Relaxed structures: amorphous SiO2/HfO2 with an oxide layer of 50% Al and 50% Be

Each slab has the added oxide between SiO2 below and HfO2 above. Learned potentials melted, quenched and relaxed it. DFT then relaxed only its middle, for up to 12 steps.

A slab (Al4Be4Hf24O106Si24), relaxed in r2SCAN:
162
Lattice="10.5 0 0 0 10.5 0 0 0 28" pbc="T T F"
O 8.869 8.301 5.31
O 10.175 5.834 5.431
O 0.759 0.532 5.567
O 0.396 3.266 5.613
O 6.502 7.397 5.557
O 6.655 10.052 5.56
O 6.299 2.237 5.696
O 8.28 4 5.711
O 0.887 8.255 5.872
Si 10.03 7.358 5.998
Si 7.415 8.677 5.954
Si 9.808 4.388 6.106
O 5.803 4.938 6.109
Si 6.811 3.659 6.303
Si 0.844 1.93 6.418
Si 6.358 0.833 6.541
Si 0.954 9.727 6.553
Si 6.037 6.415 6.752
O 2.39 1.992 6.981
O 2.43 9.941 7.221
O 4.859 0.7 7.257
O 7.738 0.859 7.44
O 4.779 7.23 7.394
O 10.222 1.77 7.618
O 9.678 7.114 7.561
O 7.6 8.695 7.597
O 10.159 9.803 7.575
Si 3.263 0.778 7.691
O 9.866 4.404 7.72
O 6.827 3.411 7.899
O 7.197 6.24 7.911
Si 9.21 0.554 8.087
Si 8.287 7.394 8.329
O 2.878 5.903 8.461
O 4.265 3.652 8.718
Si 3.914 7.117 8.737
Si 5.809 3.348 9.138
O 1.517 3.819 9.105
Si 10.478 4.333 9.217
O 3.465 0.737 9.281
O 3.283 8.499 9.264
Si 2.962 4.521 9.376
O 9.216 0.156 9.676
O 1.328 10.19 9.753
O 5.95 1.913 9.911
O 8.325 7.358 9.921
O 4.868 6.655 9.995
Si 2.881 9.899 9.976
O 9.637 3.234 10.096
O 6.386 4.488 10.141
O 10.377 5.727 10.078
Si 10.444 9.933 10.493
O 10.474 8.346 10.728
Si 9.622 6.971 10.846
O 3.037 4.825 10.964
Si 6.346 1.732 11.478
Si 9.005 2.987 11.549
O 3.398 9.903 11.497
O 7.976 1.74 11.587
Si 4.997 6.98 11.551
Si 6.601 4.41 11.722
O 5.616 8.444 11.732
O 0.116 0.167 11.907
O 8.177 4.288 12.055
O 5.787 0.427 12.198
O 5.818 3.091 12.222
Be 2.688 5.671 12.198
O 6.072 5.876 12.295
O 9.265 6.71 12.355
Si 4.753 9.69 12.37
O 3.702 6.856 12.531
O 10.194 2.679 12.643
Si 0.16 1.123 13.161
O 1.577 5.519 13.312
O 1.613 1.665 13.683
Be 9.091 7.175 13.778
O 4.362 9.325 13.864
Al 6.397 6.027 14.13
Be 3.989 7.785 14.171
O 9.746 0.496 14.292
Hf 0.982 3.765 14.295
O 4.537 1.463 14.433
O 7.77 7.016 14.543
O 6.44 4.423 14.609
O 10.315 7.762 14.573
Al 1.224 6.694 14.702
O 5.294 7.175 14.834
Al 2.919 1.595 14.912
O 2.628 7.704 15.04
O 7.503 2.015 15.153
Hf 6.031 0.628 15.341
Be 9.043 1.58 15.321
O 9.997 2.97 15.327
O 2.615 3.321 15.342
O 7.308 9.523 15.389
O 0.752 5.265 15.738
Al 6.708 7.938 15.762
Hf 9.713 9.234 15.997
O 2.397 0.697 16.298
Hf 6.803 3.677 16.357
O 9.187 0.601 16.608
O 8.269 5.153 16.647
Hf 2.953 9.008 16.678
O 4.814 9.989 16.656
O 0.959 9.284 16.921
O 4.915 4.5 16.964
O 5.898 1.854 17.053
Hf 9.991 4.115 17.136
O 8.913 8.047 17.283
Hf 3.035 3.747 17.399
O 6.44 7.227 17.352
O 1.054 2.899 17.734
O 3.669 7.582 17.726
O 8.427 2.897 17.758
Hf 1.479 0.929 18.183
Hf 4.862 0.685 18.327
Hf 4.902 6.161 18.3
Hf 8.244 6.431 18.284
Hf 8.395 1.039 18.377
O 3.441 2.162 18.375
O 9.941 5.299 18.712
O 3.054 10.172 18.713
O 3.168 5.087 18.793
O 6.722 10.49 18.826
O 10.184 0.254 18.876
O 6.686 5.212 18.882
O 4.904 1.147 20.46
O 1.401 1.152 20.461
O 8.409 1.151 20.465
O 1.404 6.403 20.473
O 4.906 6.398 20.47
O 8.412 6.4 20.469
O 1.407 3.875 20.669
O 4.904 3.871 20.659
O 8.409 3.874 20.664
O 1.408 9.122 20.661
O 4.909 9.12 20.655
O 8.412 9.123 20.658
Hf 6.656 4.989 20.95
Hf 3.159 10.237 20.941
Hf 6.66 10.238 20.944
Hf 10.159 10.242 20.947
Hf 3.157 4.989 20.956
Hf 10.158 4.992 20.957
Hf 4.905 2.4 22.046
Hf 1.406 2.4 22.051
Hf 8.406 2.402 22.051
Hf 1.409 7.656 22.056
Hf 4.91 7.654 22.051
Hf 8.411 7.654 22.051
O 3.154 1.107 22.412
O 6.656 1.107 22.417
O 10.156 1.109 22.422
O 3.159 6.361 22.427
O 6.662 6.358 22.422
O 10.158 6.362 22.431
O 3.158 3.548 22.484
O 6.653 3.549 22.474
O 10.156 3.551 22.483
O 3.162 8.803 22.474
O 6.66 8.801 22.472
O 10.16 8.805 22.479

A slab (Al4Be4Hf24O106Si24), relaxed in r2SCAN:
162
Lattice="10.5 0 0 0 10.5 0 0 0 28" pbc="T T F"
O 4.819 0.511 5.425
O 2.461 5.691 5.588
O 5.513 8.206 5.576
O 7.657 6.452 5.73
O 1.726 8.403 5.691
O 7.354 10.024 5.692
O 10.147 10.12 5.665
O 2.208 0.648 5.753
O 3.628 3.132 5.779
O 5.112 5.533 5.765
O 10.402 6.494 5.958
Si 5.764 9.775 6.02
Si 3.611 1.467 6.101
Si 3.704 4.766 6.191
Si 6.106 6.777 6.168
Si 1.471 6.856 6.226
Si 1.202 9.896 6.171
Si 8.765 9.824 6.509
Si 8.962 6.721 6.7
O 8.879 8.307 7.105
O 5.441 9.821 7.627
O 8.666 0.412 7.699
O 3.866 1.414 7.702
O 8.414 3.063 7.847
O 3.632 4.993 7.812
O 1.766 6.825 7.835
O 6.324 6.992 7.774
O 1.096 9.805 7.776
O 8.94 5.704 7.98
Si 5.03 0.634 8.518
Si 7.987 1.631 8.496
O 6.371 1.542 8.569
Si 3.048 6.274 8.656
Si 8.961 4.293 8.777
O 4.09 7.516 8.855
O 0.04 3.918 9.137
Si 5.678 7.26 9.23
Si 0.928 10.32 9.276
O 0.794 1.421 9.401
O 8.81 1.813 9.926
O 10.167 9.538 9.919
O 4.705 0.109 9.982
O 7.909 4.425 9.991
O 6.315 8.532 9.991
Si 10.319 2.464 10.148
O 2.479 5.728 10.083
O 2.239 9.911 10.085
O 5.856 5.983 10.219
O 0.048 6.914 10.185
O 5.252 3.485 10.527
Si 6.48 4.573 10.779
Si 1.056 5.841 10.757
Si 3.392 0.156 10.926
Si 10.01 8.297 10.923
O 3.213 1.784 11.072
O 8.468 8.115 11.285
Si 7.039 8.865 11.398
Si 4.437 2.667 11.677
O 0.072 2.799 11.681
O 7.178 10.432 11.788
O 0.889 5.279 12.172
O 0.463 8.434 12.207
O 6.824 4.378 12.313
O 3.459 9.975 12.348
O 5.446 1.726 12.533
O 6.219 8.191 12.625
O 3.653 3.624 12.757
Al 0.154 3.94 13.045
Si 6.756 0.915 13.051
Be 7.724 3.644 13.317
O 4.915 5.927 13.324
Be 2.611 0.047 13.428
O 7.836 2.027 13.582
O 9.11 4.42 13.671
Be 4.509 4.565 13.702
Si 5.989 6.989 13.694
Si 0.168 8.819 13.771
O 9.159 9.419 13.822
O 7.593 6.761 14.134
O 1.302 9.967 14.135
O 2.82 1.265 14.334
Al 2.856 2.984 14.326
O 6.5 -0.001 14.369
O 1.199 3.636 14.466
O 0.336 7.533 14.703
Hf 7.579 8.883 14.894
O 7.119 3.919 14.96
Al 8.27 5.337 15.005
O 4.244 3.867 15.075
O 5.59 7.758 15.084
Be 7.91 2.45 15.249
Al 1.904 0.29 15.697
O 9.247 2.614 16.128
O 9.512 5.497 16.282
O 8.91 8.564 16.331
O 6.894 1.919 16.475
O 3.497 10.355 16.457
O 1.551 1.944 16.557
Hf 0.39 3.756 16.597
Hf 5.765 3.861 16.568
O 7.038 5.743 16.591
O 1.482 5.672 16.669
Hf 0.239 7.446 16.707
O 1.249 9.258 16.673
O 6.537 9.232 16.837
Hf 5.636 7.207 17.069
Hf 5.398 0.514 17.171
O 4.526 2.423 17.315
O 4.594 5.362 17.362
O 3.919 7.677 17.889
O 9.27 0.345 18.069
Hf 8.345 2.08 18.064
Hf 2.782 5.81 18.15
Hf 2.791 1.933 18.229
Hf 8.38 5.539 18.195
Hf 8.213 9.187 18.183
Hf 2.692 9.298 18.16
O 9.61 3.841 18.315
O 9.401 7.301 18.348
O 1.919 3.847 18.46
O 6.924 3.861 18.458
O 1.55 7.44 18.601
O 4.163 0.285 18.725
O 1.564 0.416 18.734
O 6.828 0.475 18.672
O 6.829 7.348 18.667
O 2.762 2.135 20.284
O 8.015 2.136 20.302
O 2.758 5.634 20.284
O 8.01 5.639 20.301
O 2.764 9.148 20.285
O 8.019 9.145 20.302
O 0.233 2.135 20.488
O 5.489 2.138 20.494
O 0.23 5.634 20.485
O 5.484 5.639 20.488
O 0.236 9.137 20.49
O 5.49 9.14 20.493
Hf 1.35 0.387 20.77
Hf 6.604 0.389 20.787
Hf 1.346 3.885 20.768
Hf 6.6 3.888 20.784
Hf 1.345 7.386 20.766
Hf 6.599 7.388 20.785
Hf 4.009 2.137 21.875
Hf 9.267 2.133 21.885
Hf 4.008 5.637 21.872
Hf 9.264 5.633 21.884
Hf 4.012 9.14 21.873
Hf 9.269 9.136 21.885
O 2.719 0.392 22.246
O 2.715 3.889 22.241
O 2.716 7.389 22.236
O 5.159 0.387 22.307
O 7.973 0.388 22.264
O 10.416 0.385 22.305
O 5.155 3.89 22.302
O 7.969 3.887 22.258
O 10.412 3.884 22.303
O 5.154 7.388 22.304
O 7.97 7.388 22.258
O 10.412 7.382 22.3

A slab (Al4Be4Hf24O106Si24), relaxed in r2SCAN:
162
Lattice="10.5 0 0 0 10.5 0 0 0 28" pbc="T T F"
O 3.032 5.545 5.277
O 1.016 7.548 5.312
O 3.666 2.724 5.354
O 10.329 9.98 5.502
O 8.821 7.913 5.578
O 4.324 0.111 5.738
O 6.169 8.656 5.702
O 1.853 0.997 5.885
O 6.963 6.157 5.942
O 3.54 8.05 5.94
O 9.912 2.078 5.998
Si 3.625 4.202 6.043
Si 2.386 6.914 5.959
Si 10.304 8.427 5.98
Si 3.38 1.358 6.206
Si 7.364 7.682 6.246
Si 0.332 0.782 6.321
Si 4.714 9.126 6.283
O 7.902 3.769 6.43
O 5.187 4.408 6.411
O 10.488 4.592 6.722
Si 6.7 4.818 6.788
Si 9.413 3.357 6.866
O 2.556 3.998 7.267
O 1.871 6.428 7.443
O 10.494 8.426 7.611
Si 1.29 4.928 7.679
O 3.558 1.579 7.812
O 7.48 7.823 7.845
O 0.295 0.471 7.924
O 4.841 9.188 7.885
O 9.469 2.91 8.427
O 6.757 5.049 8.399
Si 10.331 9.633 8.7
O 8.701 9.909 8.721
O 4.723 3.605 9.027
O 1.038 4.419 9.181
Si 7.757 8.693 9.201
Si 4.042 2.119 9.258
Si 4.968 9.729 9.451
Si 5.913 4.485 9.604
O 4.992 0.851 9.656
Si 10.353 3.409 9.666
O 6.399 9.177 9.887
O 0.261 9.467 10.246
O 9.413 4.495 10.405
O 5.295 5.739 10.392
O 3.012 2.346 10.518
O 8.573 8.146 10.523
O 0.203 2.181 10.611
O 6.842 3.611 10.601
O 3.946 9.137 10.598
Si 8.193 4.102 11.341
Si 9.491 9.275 11.326
O 3.168 4.738 11.64
O 8.784 0.194 11.694
Si 4.513 5.616 11.782
Si 2.796 3.166 11.923
O 7.927 5.52 12.053
Si 3.805 8.632 12.152
Al 10.377 2.211 12.329
O 8.696 2.879 12.285
O 4.395 7.11 12.302
O 2.246 8.452 12.548
O 1.379 3.066 12.713
O 10.022 8.664 12.718
O 5.454 4.728 12.864
Al 8.043 1.131 13
O 3.926 2.618 12.99
O 6.434 1.914 13.158
O 4.536 9.561 13.287
Si 5.399 3.098 13.429
Si 8.505 5.992 13.473
O 10.123 6.075 13.555
Hf 0.915 7.766 13.762
O 9.7 1.425 13.912
O 1.886 5.787 14.027
O 7.474 7.1 14.035
Be 0.634 4.894 14.154
O 7.477 10.254 14.165
O 8.144 4.756 14.481
Hf 6.182 5.726 14.803
O 5.634 3.628 14.947
O 4.595 6.784 15.004
Hf 5.424 10.074 14.988
O 0.068 3.868 15.207
Al 2.954 6.398 15.194
O 2.118 7.999 15.447
Si 8.19 9.595 15.478
O 9.472 8.606 15.565
Be 9.129 4.536 15.709
Hf 10.015 2.015 15.849
O 5.492 1.226 16.144
O 6.812 8.958 16.136
O 8.57 0.425 16.396
O 1.03 0.878 16.363
O 8.385 3.325 16.619
O 9.429 5.84 16.579
O 4.254 9.622 16.593
O 6.532 5.327 16.707
Hf 6.307 3.1 16.844
O 2.826 5.851 16.84
Al 9.594 7.561 16.99
O 4.47 3.682 17.347
Hf 3.035 8.112 17.407
O 0.705 7.523 17.718
Be 6.542 8.281 17.701
O 5.11 7.42 17.785
O 8.036 7.454 17.955
Hf 4.835 0.429 18.115
Be 3.319 3.064 18.082
O 9.998 1.859 18.208
Hf 8.137 5.437 18.229
Hf 1.154 0.587 18.312
O 3.063 1.592 18.275
Hf 4.539 5.569 18.309
O 6.527 1.685 18.359
Hf 1.262 5.724 18.394
Hf 8.397 0.713 18.455
O 2.734 9.621 18.709
O 6.406 9.603 18.694
O 9.961 4.726 18.848
O 9.917 9.84 18.762
O 2.706 4.239 18.862
O 6.431 4.446 18.869
O 2.918 6.843 19.004
O 1.145 0.356 20.463
O 4.652 0.358 20.457
O 8.155 0.352 20.466
O 1.141 5.604 20.463
O 4.651 5.603 20.459
O 8.147 5.603 20.463
O 4.654 8.333 20.642
O 1.145 3.079 20.651
O 4.648 3.082 20.652
O 8.146 3.075 20.652
O 1.15 8.331 20.654
O 8.156 8.328 20.654
Hf 2.896 4.199 20.945
Hf 6.4 4.2 20.946
Hf 9.895 4.198 20.945
Hf 2.903 9.451 20.941
Hf 6.406 9.451 20.941
Hf 9.902 9.451 20.952
Hf 1.148 1.615 22.044
Hf 4.65 1.616 22.041
Hf 8.148 1.614 22.047
Hf 1.146 6.865 22.043
Hf 4.649 6.868 22.036
Hf 8.149 6.863 22.044
O 2.904 0.327 22.408
O 6.4 0.327 22.41
O 9.903 0.326 22.423
O 2.897 5.579 22.409
O 6.4 5.577 22.415
O 9.897 5.574 22.415
O 2.897 2.768 22.471
O 6.397 2.768 22.476
O 9.896 2.766 22.472
O 2.903 8.018 22.466
O 6.397 8.019 22.466
O 9.899 8.016 22.479

A slab (Al4Be4Hf24O106Si24), relaxed in r2SCAN:
162
Lattice="10.5 0 0 0 10.5 0 0 0 28" pbc="T T F"
O 9.397 2.346 5.167
O 0.727 4.237 5.201
O 8.346 4.826 5.174
O 1.41 1.772 5.637
Si 9.644 3.925 5.569
O 10.32 10.194 5.658
O 3.377 3.662 5.845
O 6.551 6.678 5.781
Si 10.37 1.303 5.953
Si 1.814 3.294 6.047
O 2.364 9.515 6.162
Si 7.235 5.285 6.291
O 6.019 4.172 6.436
O 4.699 8.564 6.386
Si 0.819 9.331 6.613
O 4.219 6.012 6.706
Si 4.443 4.417 6.828
Si 5.361 7.169 6.773
O 0.429 7.787 6.941
O 9.6 4.135 7.156
Si 3.451 9.07 7.29
O 9.992 1.498 7.535
O 1.483 3.366 7.645
O 7.773 5.666 7.8
O 2.749 7.837 8.128
O 0.869 9.965 8.113
Si 0.24 4.218 8.275
Si 1.226 7.245 8.29
O 5.928 7.349 8.301
O 4.053 10.207 8.293
O 4.112 3.984 8.353
O 0.948 5.666 8.386
Si 10.428 0.563 8.788
Si 6.884 6.197 9.061
O 9.096 10.165 9.088
O 6.426 0.068 9.492
Si 4.835 0.407 9.569
O 9.8 3.79 9.572
Si 4.833 3.794 9.739
O 6.138 4.83 9.662
O 0.67 7.86 9.657
O 4.847 2.09 9.801
Si 7.919 0.051 10.113
O 0.682 1.169 10.13
O 7.806 6.933 10.187
O 8.387 1.56 10.504
O 3.805 4.646 10.701
Si 8.973 3.065 10.827
O 4.168 10.016 10.769
Si 0.948 7.656 11.219
O 7.979 9.406 11.278
O 1.697 6.213 11.456
Si 8.333 7.802 11.487
Si 0.857 1.809 11.648
O 4.074 7.255 11.622
O 7.719 3.642 11.653
Si 3.263 5.829 11.679
O 10.236 2.947 11.836
O 9.951 7.693 11.826
O 2.001 8.782 11.786
Si 3.65 8.873 11.825
O 2.319 2.479 11.937
O 4.902 2.786 12.398
Al 6.618 2.795 12.755
Si 3.448 3.245 12.843
O 7.628 7.275 12.809
O 0.5 0.765 12.858
O 3.32 4.905 13.057
O 6.841 1.079 13.233
O 4.292 9.405 13.19
Al 5.504 10.45 13.846
Be 7.865 0.189 14.037
O 6.656 3.666 14.243
Si 0.177 1.217 14.404
O 3.135 2.932 14.446
Al 7.339 7.745 14.435
O 6.902 9.459 14.353
O 10.472 2.797 14.558
O 9.197 0.522 14.855
O 6.322 6.304 14.977
Si 7.133 4.881 15.069
O 8.771 5.122 15.11
O 1.553 0.795 15.245
O 4.689 0.782 15.183
Be 2.828 4.318 15.156
Al 10.392 4.356 15.184
O 1.49 5.139 15.203
Be 3.289 1.592 15.279
O 8.66 7.76 15.602
Be 9.956 8.312 16.039
O 3.512 4.592 16.617
O 6.884 4.61 16.72
O 10.387 9.625 16.813
O 3.257 1.911 16.911
O 0.097 7.138 16.944
O 6.977 1.859 17.001
O 10.363 4.575 16.99
O 3.423 7.088 17.037
O 6.882 9.887 16.995
O 3.372 9.901 17.09
Hf 5.173 0.531 17.21
Hf 8.627 0.562 17.225
O 10.363 1.744 17.184
Hf 1.761 5.819 17.207
Hf 1.632 0.53 17.314
Hf 5.158 5.939 17.285
Hf 8.694 5.986 17.251
O 6.889 7.026 17.381
Hf 3.432 3.21 18.455
Hf 6.92 3.214 18.468
Hf 10.372 3.205 18.549
O 1.748 4.37 18.613
O 5.159 4.403 18.611
Hf 3.401 8.497 18.555
Hf 10.472 8.466 18.616
Hf 6.917 8.595 18.591
O 8.575 4.418 18.651
O 8.718 9.671 18.735
O 1.598 9.637 18.839
O 5.16 9.618 18.786
O 5.112 1.856 18.883
O 1.696 1.868 18.975
O 8.617 1.87 18.975
O 1.651 7.08 18.981
O 5.049 7.089 19.01
O 8.836 7.106 18.973
O 3.41 3.001 20.647
O 6.91 3.003 20.648
O 10.404 3.005 20.649
O 3.409 8.253 20.659
O 6.911 8.255 20.661
O 10.402 8.256 20.662
O 3.411 0.474 20.845
O 6.912 0.475 20.848
O 10.411 0.477 20.848
O 3.412 5.728 20.851
O 6.913 5.728 20.853
O 10.412 5.73 20.855
Hf 1.661 1.59 21.13
Hf 5.163 1.589 21.131
Hf 8.661 1.593 21.133
Hf 1.662 6.842 21.145
Hf 5.164 6.841 21.144
Hf 8.661 6.846 21.148
Hf 3.412 4.252 22.233
Hf 6.913 4.252 22.236
Hf 10.412 4.254 22.237
Hf 3.412 9.508 22.24
Hf 6.912 9.507 22.242
Hf 10.41 9.509 22.243
O 1.661 2.96 22.601
O 5.161 2.959 22.603
O 8.66 2.96 22.608
O 1.659 8.213 22.615
O 5.16 8.212 22.616
O 8.659 8.213 22.623
O 1.663 0.155 22.662
O 5.16 0.155 22.662
O 8.662 0.156 22.665
O 1.665 5.4 22.667
O 5.162 5.399 22.666
O 8.663 5.401 22.668

A slab (Al4Be4Hf24O106Si24), relaxed in r2SCAN:
162
Lattice="10.5 0 0 0 10.5 0 0 0 28" pbc="T T F"
O 6.332 1.3 5.247
O 9.19 0.723 5.267
O 3.861 0.31 5.41
O 1.359 10.039 5.493
O 3.289 8.157 5.673
O 3.444 5.372 5.826
Si 7.74 1.018 6.021
Si 10.483 0.13 6.138
Si 4.929 1.329 6.1
Si 2.856 9.693 6.056
O 4.402 2.863 6.18
Si 3.821 6.833 6.453
O 5.456 6.79 6.47
O 7.414 4.981 6.739
O 1.947 3.514 6.825
Si 3.469 4.04 6.776
O 8.003 7.577 6.836
O 7.447 10.14 6.803
O 0.426 1.409 7.008
O 7.867 2.301 7.008
O 9.841 3.925 6.974
O 9.927 9.384 7.012
Si 6.879 6.454 7.164
Si 0.567 2.962 7.4
Si 8.284 3.799 7.435
Si 8.409 9.022 7.441
O 5.157 0.792 7.634
O 3.045 9.826 7.686
O 3.082 6.84 7.931
O 3.98 4.497 8.281
O 5.314 8.679 8.454
Si 4.472 10.071 8.459
O 6.716 6.516 8.784
O 0.556 2.949 9.018
O 8.104 3.951 9.027
O 8.279 9.181 9.033
Si 3.401 5.836 9.146
O 9.407 0.977 9.501
Si 5.757 7.545 9.578
O 1.423 0.508 9.93
Si 0.295 1.657 9.966
O 4.537 6.562 10.033
O 3.967 10.348 9.977
Si 8.453 10.328 10.13
O 2.149 5.867 10.197
O 6.972 0.449 10.372
Si 7.965 4.101 10.617
O 2.164 8.494 10.725
Si 2.513 10.073 10.667
O 6.438 7.931 10.977
O 6.853 5.091 11.105
O 7.856 2.674 11.322
Si 1.76 7.027 11.343
O 0.151 2.289 11.448
O 9.388 4.72 11.361
O 9.172 9.818 11.511
Si 6.797 1.473 11.631
O 0.192 7.01 11.689
O 5.339 2.071 11.796
Be 9.456 6.287 11.97
Al 6.578 6.521 11.98
O 2.576 0.157 12.184
Si 10.396 3.654 12.239
O 1.234 4.41 12.563
Be 4.228 2.422 12.729
O 2.567 6.763 12.785
O 7.456 0.611 12.868
O 8.168 6.743 12.924
O 4.569 9.118 13.023
Si 8.884 10.34 13.037
O 5.354 6.141 13.163
O 3.789 3.74 13.42
Si 3.552 10.297 13.409
O 9.574 3.424 13.608
O 10.124 0.582 13.735
Al 2.263 5.207 13.699
O 4.12 1.269 13.847
O 8.578 9.129 14.09
O 7.11 2.646 14.185
Al 4.868 4.844 14.214
Hf 4.383 7.619 14.306
Si 7.956 7.668 14.311
O 2.835 9.638 14.716
Si 8.547 3.015 14.783
O 6.407 7.72 14.758
O 3.529 5.765 14.922
Be 10.492 1.255 15.027
Hf 5.544 1.99 15.203
O 1.157 4.914 15.213
O 8.982 7.146 15.502
O 5.769 0.099 15.589
O 5.671 4.227 15.616
O 8.326 4.342 15.706
O 9.375 2.011 15.791
O 1.265 1.458 16.041
Al 2.121 10.335 16.158
Hf 9.941 5.426 16.353
O 3.913 2.554 16.517
O 4.186 7.852 16.46
O 0.69 9.464 16.538
Hf 2.251 3.813 16.614
O 6.89 2.183 16.806
Hf 9.506 8.722 17.002
Hf 5.364 9.42 17.041
O 7.318 8.71 17.108
O 0.311 3.856 17.339
Hf 6.729 4.209 17.297
O 3.416 10.438 17.366
O 0.126 6.911 17.464
O 2.851 5.167 17.813
O 8.252 5.526 17.81
O 9.209 0.253 17.886
Hf 0.048 1.93 17.877
O 5.661 5.771 18.028
Hf 3.799 6.829 18.221
Hf 4.027 1.63 18.323
Hf 7.506 1.2 18.406
Hf 7.223 7.125 18.404
O 5.678 0.328 18.505
O 2.074 2.429 18.514
O 8.869 2.733 18.74
O 5.619 2.997 18.793
Be 0.733 7.127 18.849
O 5.419 8.15 18.832
O 2.101 7.831 18.85
O 9.024 8.143 18.878
O 0.321 1.663 20.426
O 3.817 1.664 20.428
O 7.319 1.664 20.428
O 0.321 6.914 20.431
O 3.818 6.913 20.432
O 7.316 6.915 20.431
O 0.318 4.185 20.619
O 3.818 4.186 20.624
O 7.319 4.186 20.622
O 0.318 9.435 20.622
O 3.821 9.438 20.621
O 7.317 9.435 20.625
Hf 2.068 3.068 20.912
Hf 5.568 3.069 20.912
Hf 9.068 3.068 20.912
Hf 2.069 8.318 20.915
Hf 5.567 8.317 20.918
Hf 9.068 8.318 20.916
Hf 0.319 0.402 22.008
Hf 3.82 0.402 22.009
Hf 7.319 0.401 22.011
Hf 0.319 5.651 22.01
Hf 3.818 5.652 22.013
Hf 7.318 5.652 22.011
O 2.067 1.692 22.385
O 5.569 1.686 22.379
O 9.068 1.688 22.381
O 2.066 4.5 22.439
O 5.569 4.497 22.441
O 9.069 4.498 22.439
O 2.068 6.942 22.387
O 5.565 6.937 22.387
O 9.069 6.939 22.385
O 5.568 9.746 22.446
O 9.069 9.748 22.442
O 2.07 9.752 22.438

A slab (Al4Be4Hf24O106Si24), relaxed in r2SCAN:
162
Lattice="10.5 0 0 0 10.5 0 0 0 28" pbc="T T F"
O 3.067 4.83 5.236
O 4.667 7.1 5.304
O 5.625 4.54 5.356
O 2.52 8.545 5.431
O 5.421 1.825 5.617
O 1.335 2.779 5.646
O 4.965 9.688 5.749
O 0.708 10.421 5.688
Si 4.436 5.567 5.75
O 0.04 7.7 5.766
O 9.241 5.176 5.876
Si 4.02 8.399 6.04
O 3.071 0.876 6.137
O 7.597 3.036 6.115
Si 1.106 8.886 6.149
Si 5.995 3.208 6.221
Si 1.522 1.25 6.251
Si 2.011 4.146 6.278
Si 4.64 0.647 6.383
Si 10.241 6.297 6.544
O 1.077 5.396 6.732
Si 8.636 4.002 6.846
O 4.352 5.691 7.371
O 9.753 3.099 7.587
O 2.792 3.655 7.631
O 5.402 3.393 7.745
O 3.855 8.33 7.67
O 1.115 1.322 7.796
O 1.316 8.785 7.775
O 5.012 0.699 7.967
O 7.817 4.798 8.002
O 9.558 6.74 7.963
Si 4.153 4.334 8.23
Si 10.461 2.067 8.605
Si 2.661 8.774 8.692
Si 8.626 5.834 8.932
O 9.599 0.842 9.277
O 2.986 10.213 9.336
Si 4.164 0.825 9.376
O 3.399 2.199 9.846
O 0.414 2.938 9.835
O 4.228 4.61 9.798
O 7.5 6.605 9.798
O 2.54 7.667 9.859
O 9.724 5.201 10.042
O 5.225 0.501 10.522
O 5.062 7.641 10.535
O 7.133 9.072 10.472
Si 3.339 3.607 10.711
Si 0.306 4.222 10.792
Si 6.658 7.563 10.788
Si 9.311 0.601 10.852
O 1.937 4.406 10.906
O 7.753 0.948 11.106
Si 3.553 7.675 11.128
Si 6.531 10.393 11.213
O 9.739 9.609 11.52
O 10.16 1.54 11.801
O 3.452 6.344 12.033
O 3.125 8.926 12.046
O 4.06 3.297 12.125
O 6.924 7.104 12.346
O 10.403 3.993 12.364
O 6.207 10.036 12.731
Si 10.137 9.789 13.081
Al 0.511 2.121 13.156
Al 2.733 10.063 13.232
O 1.024 0.152 13.349
O 3.833 0.934 13.294
Si 3.603 2.558 13.482
Si 3.632 6.417 13.632
O 2.032 2.731 13.748
Be 9.818 4.093 13.778
Si 6.453 7.316 13.891
Be 7.189 10.148 13.86
O 8.859 10.456 13.917
O 4.835 7.503 13.985
O 10.249 8.465 14.072
O 4.158 5.017 14.196
O 2.165 6.729 14.226
O 9.843 2.615 14.42
O 7.271 8.586 14.549
O 9.581 5.318 14.658
O 4.577 2.665 14.828
O 6.804 5.981 14.792
O 6.708 0.816 14.902
O 3.083 9.71 14.922
O 7.393 3.598 15.161
Hf 0.498 6.712 15.239
Hf 4.754 0.445 15.285
Be 8.124 5.106 15.337
Al 8.854 9.001 15.275
Hf 8.33 1.805 15.537
Hf 5.505 4.43 15.507
Be 2.014 9.427 15.953
O 9.344 7.592 16.229
O 8.744 10.359 16.441
O 1.612 8.052 16.498
O 5.282 9.558 16.641
O 1.308 10.494 16.838
O 1.301 5.678 16.855
O 4.221 5.851 16.897
O 3.944 1.141 16.975
O 8.127 5.277 16.967
O 5.791 3.657 17.431
Al 2.756 6.89 17.417
Hf 2.106 1.713 17.631
O 8.11 2.169 17.578
O 0.5 2.888 17.642
Hf 8.717 7.039 18.026
O 7.555 8.552 18.202
Hf 4.514 10.034 18.337
O 2.933 3.391 18.416
Hf 7.748 4.016 18.407
O 3.105 8.467 18.374
Hf 8.105 10.444 18.363
Hf 1.055 4.544 18.485
Hf 4.506 4.716 18.547
Hf 1.092 9.304 18.566
O 10.346 7.842 18.741
O 9.981 0.191 19.04
O 6.227 0.436 19.037
O 9.635 5.241 18.991
O 2.733 5.864 19.013
O 2.643 0.446 19.078
O 6.394 5.476 19.093
O 1.071 4.366 20.682
O 4.568 4.364 20.683
O 8.067 4.365 20.681
O 1.069 9.616 20.68
O 4.568 9.614 20.681
O 8.069 9.615 20.679
O 1.071 1.643 20.875
O 4.57 1.642 20.876
O 8.069 1.642 20.874
O 1.07 6.892 20.875
O 4.569 6.891 20.878
O 8.07 6.891 20.874
Hf 2.819 0.529 21.165
Hf 6.319 0.529 21.164
Hf 9.82 0.53 21.163
Hf 2.819 5.778 21.167
Hf 6.319 5.778 21.166
Hf 9.82 5.779 21.166
Hf 1.07 3.114 22.264
Hf 4.57 3.114 22.266
Hf 8.07 3.114 22.265
Hf 1.07 8.366 22.265
Hf 4.571 8.364 22.266
Hf 8.07 8.365 22.262
O 2.817 4.409 22.641
O 6.319 4.41 22.641
O 9.819 4.408 22.638
O 2.817 9.659 22.639
O 6.32 9.66 22.638
O 9.818 9.659 22.636
O 2.82 1.967 22.689
O 6.32 1.969 22.689
O 9.819 1.967 22.688
O 2.819 7.218 22.691
O 6.321 7.22 22.688
O 9.82 7.218 22.69
